Relaxed structures from a DFT study of Cl substituting for Si at the Σ5 (310)[001] symmetric tilt grain boundary in fluorite CoSi2

They can include metastable forms and reference structures, such as a clean host or a free molecule. Learned potentials proposed many of the starting structures, and made any amorphous part.

A slab (1 Cl, 58 Co and 115 Si atoms, net moment 0.1 μB), relaxed in r2SCAN with the first 30 atoms held:
174
Lattice="10.6311 0 0 0 8.4046 0 0 0 37.41" pbc="T T F"
Co 8.067 4.074 16.045
Si 1.344 8.139 16.164
Si 9.346 8.125 16.172
Si 1.404 2.187 16.713
Si 9.239 2.201 16.705
Co 5.44 6.574 16.734
Si 6.723 2.365 16.77
Si 3.931 2.54 16.78
Co 0.066 6.302 16.896
Co 10.599 3.744 17.556
Si 6.369 4.648 17.812
Co 4.032 4.795 17.834
Si 8.862 5.316 17.937
Co 2.718 0.79 18.036
Si 1.79 5.16 17.973
Si 3.649 7.077 18.015
Si 7.239 7.159 17.986
Co 8.003 0.861 18.071
Si 0.05 6.97 18.975
Si 9.291 2.719 19.149
Si 6.713 2.516 19.182
Si 1.285 2.681 19.154
Si 3.923 2.696 19.159
Co 5.461 6.512 19.225
Co 7.825 4.416 19.842
Si 6.624 0.042 19.986
Si 4.031 0.055 19.976
Si 9.226 0.244 19.969
Si 1.411 0.268 19.961
Co 2.617 4.339 19.97
Si 10.623 1.451 6.503
Co 5.286 1.533 6.808
Si 9.37 5.75 6.824
Si 1.226 5.724 6.863
Si 3.935 5.681 6.882
Co 2.613 4.083 7.545
Co 7.977 4.1 7.561
Si 1.392 8.197 7.587
Si 9.22 8.179 7.566
Si 3.965 8.306 7.596
Si 6.633 8.349 7.654
Co 5.322 6.604 8.299
Si 1.301 2.383 8.418
Si 3.968 2.435 8.4
Si 6.642 2.421 8.401
Si 9.284 2.43 8.397
Co 0 6.636 8.54
Si 3.979 4.898 9.248
Si 6.645 4.932 9.205
Si 9.268 4.924 9.246
Co 2.662 0.712 9.265
Co 7.988 0.727 9.274
Si 1.341 4.91 9.271
Co 5.308 3.253 10.104
Co 10.616 3.25 10.077
Si 4.024 7.426 10.056
Si 6.633 7.428 10.064
Si 1.349 7.46 10.143
Si 9.289 7.467 10.153
Si 1.318 1.562 10.93
Si 3.994 1.557 10.922
Si 6.642 1.575 10.928
Si 9.313 1.562 10.945
Co 2.695 5.77 10.935
Co 7.941 5.765 10.936
Si 1.345 4.071 11.759
Si 3.99 4.077 11.795
Si 6.628 4.087 11.775
Si 9.277 4.07 11.752
Co 0.015 8.284 11.821
Co 5.321 8.269 11.762
Co 2.665 2.381 12.606
Co 7.961 2.401 12.62
Si 1.354 6.593 12.634
Si 9.294 6.599 12.62
Si 3.992 6.599 12.668
Si 6.652 6.604 12.656
Si 9.287 0.722 13.434
Co 10.615 4.896 13.412
Si 1.37 0.692 13.461
Si 4.014 0.725 13.472
Si 6.625 0.729 13.463
Co 5.31 4.905 13.507
Si 1.278 3.176 14.248
Si 9.322 3.198 14.279
Si 3.928 3.255 14.292
Si 6.683 3.259 14.304
Co 8.011 7.484 14.347
Co 2.678 7.458 14.372
Si 6.72 5.721 15.085
Si 9.321 5.746 15.105
Si 1.323 5.762 15.053
Co 10.624 1.396 15.156
Co 5.31 1.634 15.222
Si 3.959 5.67 15.24
Si 6.65 8.33 15.946
Co 2.46 4.047 15.96
Si 4.025 8.331 15.982
Co 5.303 1.788 20.726
Co 10.597 1.864 20.807
Si 1.343 6.004 20.831
Si 9.248 6.012 20.796
Si 3.963 5.981 20.882
Si 6.671 6.018 21.015
Si 9.23 3.543 21.621
Co 2.644 7.732 21.637
Si 1.317 3.531 21.664
Si 3.975 3.488 21.671
Si 6.604 3.497 21.66
Co 7.992 7.737 21.684
Si 1.302 1.002 22.5
Si 3.98 1.003 22.504
Si 6.615 0.992 22.507
Si 9.298 1.019 22.512
Co 10.582 5.204 22.465
Co 5.294 5.164 22.57
Co 2.637 2.678 23.34
Co 7.947 2.683 23.319
Si 1.301 6.883 23.325
Si 3.968 6.884 23.339
Si 6.634 6.883 23.386
Si 9.279 6.877 23.376
Co 5.298 0.158 24.195
Co 10.607 0.156 24.177
Si 3.961 4.33 24.216
Si 6.638 4.341 24.224
Si 1.288 4.366 24.174
Si 9.279 4.359 24.179
Si 3.971 1.841 25.03
Si 6.638 1.831 25.034
Si 9.27 1.842 25.024
Si 1.28 1.856 25.002
Co 2.634 6.048 25.006
Co 7.952 6.027 25.065
Co 5.328 3.507 25.91
Co 10.589 3.529 25.89
Si 1.313 7.731 25.851
Si 3.962 7.735 25.885
Si 6.619 7.72 25.889
Si 9.262 7.748 25.859
Si 3.978 5.212 26.644
Co 2.594 1.011 26.675
Co 7.95 1.008 26.736
Si 1.28 5.243 26.678
Si 9.273 5.204 26.744
Si 6.669 5.17 26.762
Si 3.949 2.642 27.53
Co 10.61 6.967 27.523
Si 1.284 2.665 27.57
Si 6.606 2.679 27.636
Si 9.289 2.673 27.566
Co 5.297 6.864 27.587
Co 2.651 4.39 28.273
Si 3.858 0.15 28.41
Si 6.633 0.13 28.386
Si 1.297 0.222 28.461
Si 9.245 0.214 28.505
Co 8.034 4.345 28.515
Si 3.864 6.048 29.105
Si 9.331 6.169 29.114
Co 5.232 1.751 29.241
Si 1.221 5.939 29.207
Si 6.492 5.926 29.223
Co 10.562 1.956 29.334
Si 4.006 3.526 29.909
Si 1.565 3.4 30.014
Co 2.566 7.56 30.074
Co 7.832 7.568 30.105
Si 8.652 2.868 30.215
Co 6.396 3.614 30.243
Co 10.226 4.47 30.317
Si 6.893 1.192 30.642
Si 8.039 5.265 30.955
Cl 2.422 7.118 32.11

A slab (58 Co and 116 Si atoms, net moment 1.1 μB), relaxed in r2SCAN with the first 30 atoms held:
174
Lattice="10.6311 0 0 0 8.4046 0 0 0 37.41" pbc="T T F"
Co 8.067 4.074 16.045
Si 1.344 8.139 16.164
Si 9.346 8.125 16.172
Si 1.404 2.187 16.713
Si 9.239 2.201 16.705
Co 5.44 6.574 16.734
Si 6.723 2.365 16.77
Si 3.931 2.54 16.78
Co 0.066 6.302 16.896
Co 10.599 3.744 17.556
Si 6.369 4.648 17.812
Co 4.032 4.795 17.834
Si 8.862 5.316 17.937
Co 2.718 0.79 18.036
Si 1.79 5.16 17.973
Si 3.649 7.077 18.015
Si 7.239 7.159 17.986
Co 8.003 0.861 18.071
Si 0.05 6.97 18.975
Si 9.291 2.719 19.149
Si 6.713 2.516 19.182
Si 1.285 2.681 19.154
Si 3.923 2.696 19.159
Co 5.461 6.512 19.225
Co 7.825 4.416 19.842
Si 6.624 0.042 19.986
Si 4.031 0.055 19.976
Si 9.226 0.244 19.969
Si 1.411 0.268 19.961
Co 2.617 4.339 19.97
Si 10.623 1.452 6.503
Co 5.287 1.533 6.809
Si 9.37 5.75 6.824
Si 1.227 5.724 6.862
Si 3.935 5.681 6.882
Co 2.613 4.083 7.545
Co 7.977 4.1 7.561
Si 1.392 8.197 7.587
Si 9.22 8.179 7.566
Si 3.965 8.306 7.596
Si 6.634 8.349 7.654
Co 5.323 6.604 8.299
Si 1.301 2.383 8.418
Si 3.968 2.435 8.399
Si 6.642 2.421 8.401
Si 9.283 2.43 8.398
Co -0.001 6.637 8.54
Si 3.979 4.898 9.248
Si 6.645 4.932 9.205
Si 9.268 4.924 9.246
Co 2.662 0.712 9.265
Co 7.988 0.727 9.275
Si 1.341 4.91 9.271
Co 5.308 3.253 10.104
Co 10.616 3.251 10.077
Si 4.024 7.426 10.056
Si 6.633 7.428 10.064
Si 1.349 7.46 10.143
Si 9.289 7.467 10.153
Si 1.318 1.562 10.93
Si 3.993 1.557 10.922
Si 6.642 1.575 10.928
Si 9.314 1.562 10.945
Co 2.695 5.77 10.935
Co 7.941 5.765 10.936
Si 1.345 4.071 11.759
Si 3.99 4.078 11.795
Si 6.628 4.087 11.775
Si 9.277 4.071 11.752
Co 0.015 8.284 11.82
Co 5.321 8.269 11.762
Co 2.665 2.381 12.606
Co 7.961 2.402 12.62
Si 1.354 6.593 12.634
Si 9.294 6.599 12.62
Si 3.992 6.599 12.668
Si 6.652 6.604 12.656
Si 9.287 0.722 13.433
Co 10.615 4.896 13.412
Si 1.37 0.692 13.461
Si 4.014 0.725 13.472
Si 6.625 0.729 13.463
Co 5.31 4.905 13.507
Si 1.278 3.176 14.248
Si 9.322 3.198 14.279
Si 3.928 3.255 14.291
Si 6.683 3.259 14.304
Co 8.012 7.484 14.347
Co 2.679 7.458 14.372
Si 6.72 5.722 15.085
Si 9.321 5.747 15.105
Si 1.323 5.762 15.054
Co 10.624 1.396 15.156
Co 5.31 1.634 15.222
Si 3.959 5.67 15.24
Si 6.65 8.329 15.946
Co 2.46 4.046 15.96
Si 4.025 8.332 15.982
Co 5.303 1.788 20.726
Co 10.596 1.864 20.808
Si 1.343 6.004 20.832
Si 9.25 6.012 20.796
Si 3.962 5.981 20.881
Si 6.673 6.019 21.014
Si 9.231 3.545 21.621
Co 2.644 7.731 21.64
Si 1.319 3.53 21.665
Si 3.976 3.488 21.669
Si 6.604 3.495 21.659
Co 7.993 7.737 21.682
Si 1.302 1.001 22.5
Si 3.982 1 22.502
Si 6.616 0.992 22.508
Si 9.297 1.019 22.512
Co 10.583 5.204 22.466
Co 5.296 5.162 22.567
Co 2.641 2.674 23.333
Co 7.947 2.685 23.318
Si 1.301 6.881 23.329
Si 3.966 6.878 23.338
Si 6.634 6.882 23.383
Si 9.278 6.877 23.376
Co 5.298 0.153 24.192
Co 10.603 0.158 24.177
Si 3.962 4.329 24.215
Si 6.639 4.343 24.225
Si 1.292 4.363 24.173
Si 9.282 4.358 24.183
Si 3.973 1.842 25.026
Si 6.634 1.835 25.027
Si 9.267 1.844 25.03
Si 1.289 1.851 24.998
Co 2.635 6.041 25.012
Co 7.949 6.031 25.065
Si 1.32 7.733 25.838
Co 5.33 3.515 25.91
Co 10.603 3.524 25.892
Si 3.96 7.726 25.865
Si 6.604 7.71 25.902
Si 9.251 7.756 25.86
Co 2.608 1.011 26.683
Co 7.926 1.009 26.74
Si 1.297 5.232 26.701
Si 3.965 5.207 26.665
Si 9.277 5.201 26.729
Si 6.664 5.181 26.766
Si 3.965 2.659 27.512
Co 10.612 6.961 27.496
Si 1.295 2.675 27.566
Si 9.295 2.664 27.56
Co 5.259 6.858 27.614
Si 6.603 2.692 27.657
Co 2.672 4.382 28.323
Si 3.876 0.144 28.363
Si 6.604 0.138 28.395
Si 1.247 0.235 28.401
Si 9.225 0.202 28.491
Co 8.058 4.349 28.493
Si 9.333 6.166 29.099
Si 6.479 5.902 29.243
Si 1.218 5.956 29.234
Si 3.811 6.13 29.208
Co 5.161 1.744 29.308
Co 10.566 1.935 29.325
Si 4.111 3.627 29.897
Si 1.61 3.322 30.034
Co 2.496 7.727 30.042
Co 7.822 7.558 30.091
Si 8.667 2.855 30.188
Co 6.454 3.581 30.22
Co 10.275 4.436 30.284
Si 3.308 1.322 30.59
Si 6.888 1.163 30.657
Si 8.066 5.243 30.944

A slab (58 Co and 116 Si atoms, net moment 0.9 μB), relaxed in r2SCAN with the first 30 atoms held:
174
Lattice="10.6311 0 0 0 8.4046 0 0 0 37.41" pbc="T T F"
Co 8.067 4.074 16.045
Si 1.344 8.139 16.164
Si 9.346 8.125 16.172
Si 1.404 2.187 16.713
Si 9.239 2.201 16.705
Co 5.44 6.574 16.734
Si 6.723 2.365 16.77
Si 3.931 2.54 16.78
Co 0.066 6.302 16.896
Co 10.599 3.744 17.556
Si 6.369 4.648 17.812
Co 4.032 4.795 17.834
Si 8.862 5.316 17.937
Co 2.718 0.79 18.036
Si 1.79 5.16 17.973
Si 3.649 7.077 18.015
Si 7.239 7.159 17.986
Co 8.003 0.861 18.071
Si 0.05 6.97 18.975
Si 9.291 2.719 19.149
Si 6.713 2.516 19.182
Si 1.285 2.681 19.154
Si 3.923 2.696 19.159
Co 5.461 6.512 19.225
Co 7.825 4.416 19.842
Si 6.624 0.042 19.986
Si 4.031 0.055 19.976
Si 9.226 0.244 19.969
Si 1.411 0.268 19.961
Co 2.617 4.339 19.97
Si 4.075 3.132 6.165
Si 10.582 1.489 6.487
Co 5.281 1.433 6.787
Si 9.383 5.733 6.855
Si 1.232 5.752 6.862
Co 2.694 4.153 7.522
Co 7.966 4.086 7.565
Si 1.331 8.209 7.588
Si 9.245 8.197 7.596
Si 3.916 8.325 7.614
Si 6.721 8.287 7.654
Co 5.287 6.609 8.29
Si 6.628 2.367 8.367
Si 9.279 2.416 8.41
Si 1.346 2.466 8.355
Si 3.986 2.381 8.46
Co 10.604 6.63 8.572
Si 3.983 4.922 9.219
Si 6.643 4.919 9.204
Co 2.618 0.732 9.252
Co 7.992 0.709 9.314
Si 1.344 4.94 9.275
Si 9.255 4.902 9.252
Si 4.001 7.428 10.039
Si 6.602 7.406 10.037
Co 0.006 3.246 10.059
Co 5.31 3.239 10.097
Si 1.336 7.467 10.165
Si 9.297 7.467 10.191
Si 3.983 1.544 10.929
Si 1.312 1.562 10.943
Si 6.633 1.564 10.934
Co 2.701 5.772 10.948
Co 7.935 5.766 10.931
Si 9.325 1.571 10.952
Si 9.28 4.07 11.743
Si 1.347 4.072 11.752
Si 3.996 4.078 11.78
Si 6.627 4.087 11.768
Co 5.31 8.261 11.755
Co 0.013 8.293 11.851
Co 2.667 2.385 12.607
Co 7.957 2.405 12.62
Si 1.352 6.594 12.637
Si 9.284 6.596 12.624
Si 3.994 6.595 12.673
Si 6.649 6.606 12.653
Si 9.275 0.726 13.442
Co 10.614 4.895 13.405
Si 1.377 0.699 13.473
Si 4.014 0.725 13.473
Si 6.624 0.724 13.457
Co 5.311 4.905 13.506
Si 1.278 3.179 14.248
Si 9.323 3.199 14.278
Si 3.927 3.257 14.291
Si 6.683 3.26 14.306
Co 2.68 7.457 14.372
Co 8.008 7.481 14.351
Si 6.72 5.72 15.084
Si 9.323 5.744 15.106
Si 1.319 5.761 15.052
Co 10.623 1.398 15.159
Co 5.31 1.635 15.22
Si 3.959 5.669 15.241
Si 6.649 8.331 15.947
Co 2.459 4.047 15.962
Si 4.027 8.33 15.981
Co 5.304 1.787 20.725
Co 10.595 1.866 20.807
Si 1.343 6.004 20.832
Si 9.252 6.011 20.798
Si 3.96 5.982 20.881
Si 6.673 6.019 21.014
Si 9.229 3.546 21.624
Co 2.646 7.728 21.644
Si 1.321 3.53 21.664
Si 3.979 3.489 21.665
Si 6.601 3.497 21.659
Co 7.99 7.737 21.681
Si 1.31 1.005 22.491
Si 3.985 0.998 22.503
Si 6.614 0.993 22.51
Si 9.291 1.024 22.507
Co 10.588 5.203 22.469
Co 5.29 5.163 22.565
Co 2.651 2.677 23.328
Co 7.937 2.69 23.322
Si 1.319 6.87 23.339
Si 3.961 6.874 23.354
Si 6.624 6.886 23.379
Si 9.28 6.878 23.367
Co 5.294 0.155 24.202
Co 10.617 0.16 24.159
Si 3.96 4.335 24.221
Si 6.621 4.341 24.232
Si 1.303 4.363 24.171
Si 9.282 4.357 24.18
Si 1.31 1.843 24.989
Si 9.273 1.843 25.01
Si 3.982 1.857 25.027
Si 6.615 1.854 25.036
Co 7.934 6.032 25.048
Co 2.648 6.024 25.055
Si 1.358 7.763 25.807
Si 9.239 7.757 25.817
Co 5.295 3.548 25.937
Co 10.623 3.508 25.879
Si 3.974 7.72 25.892
Si 6.587 7.699 25.916
Co 2.644 1.032 26.689
Co 7.926 0.999 26.708
Si 1.308 5.205 26.722
Si 9.296 5.205 26.677
Si 3.903 5.182 26.777
Si 6.671 5.194 26.771
Co 10.627 6.972 27.404
Si 9.303 2.639 27.535
Si 1.286 2.66 27.563
Si 3.956 2.695 27.564
Si 6.651 2.716 27.612
Co 5.243 6.834 27.667
Si 1.267 0.211 28.345
Si 6.637 0.118 28.397
Si 3.932 0.202 28.386
Si 9.239 0.172 28.419
Co 8.121 4.364 28.448
Co 2.523 4.349 28.566
Si 9.395 6.152 29.03
Si 1.23 6.143 29.167
Co 5.305 1.801 29.27
Co 10.579 1.845 29.299
Si 6.543 5.895 29.252
Si 3.791 6.161 29.255
Si 4.199 3.628 29.944
Co 10.583 4.326 30.048
Si 8.76 2.902 30.14
Co 7.923 7.539 30.076
Co 2.517 7.827 30.05
Si 1.773 2.87 30.151
Co 6.561 3.639 30.222
Si 6.992 1.157 30.643
Si 3.638 1.24 30.693
Si 8.255 5.232 30.915
